Relaxed structures: F-43m ZnTe(110) on R-3m RbLuSe2(10-14)

3 cells of ZnTe(110) on 2 of RbLuSe2(10-14), with [1-10] along [1-210]; the film is strained by +0.9% and −4.5% in the plane and +0.8% along its normal. The learned potential PET-MAD placed the film on the substrate, for up to three pairs of terminations. DFT then relaxed up to 6 Å on each side of the interface, with the rest of the substrate held and the rest of the film rigid, and the same atoms of each slab alone.

The strained slab of F-43m ZnTe(110) alone (27 Te and 27 Zn atoms), relaxed in r2SCAN+rVV10:
54
Lattice="4.111 0 0 0 18.4147 0 0 0 32" pbc="T T F"
Te 0.127 5.572 7.118
Te 0.127 11.711 7.117
Te 0.128 17.849 7.117
Zn 2.182 0.718 7.889
Zn 2.181 6.857 7.891
Zn 2.181 12.995 7.89
Zn 0.131 4.291 9.403
Zn 0.131 10.43 9.402
Zn 0.132 16.567 9.401
Te 2.186 2.683 9.537
Te 2.186 8.822 9.538
Te 2.186 14.959 9.538
Te 0.133 5.725 11.64
Te 0.133 11.862 11.64
Te 0.134 17.999 11.639
Zn 2.189 1.184 11.694
Zn 2.189 7.324 11.694
Zn 2.189 13.461 11.694
Te 2.188 2.679 13.828
Zn 0.134 4.27 13.828
Te 2.188 8.817 13.828
Zn 0.134 10.408 13.828
Te 2.188 14.955 13.828
Zn 0.134 16.546 13.828
Zn 2.189 1.201 15.997
Te 0.133 5.748 15.997
Zn 2.189 7.339 15.997
Te 0.133 11.886 15.997
Zn 2.189 13.477 15.997
Te 0.133 18.024 15.997
Te 2.188 2.679 18.167
Zn 0.134 4.27 18.166
Te 2.188 8.817 18.167
Zn 0.134 10.408 18.166
Te 2.188 14.955 18.167
Zn 0.134 16.546 18.166
Zn 2.187 1.183 20.302
Zn 2.187 7.321 20.302
Zn 2.187 13.459 20.302
Te 0.13 5.72 20.36
Te 0.13 11.858 20.36
Te 0.13 17.996 20.36
Te 2.184 2.682 22.46
Te 2.184 8.82 22.46
Te 2.184 14.958 22.46
Zn 0.13 4.292 22.598
Zn 0.13 10.43 22.598
Zn 0.13 16.568 22.598
Zn 2.177 0.715 24.107
Zn 2.177 6.853 24.107
Zn 2.177 12.991 24.107
Te 0.122 5.572 24.883
Te 0.122 11.71 24.883
Te 0.122 17.848 24.883
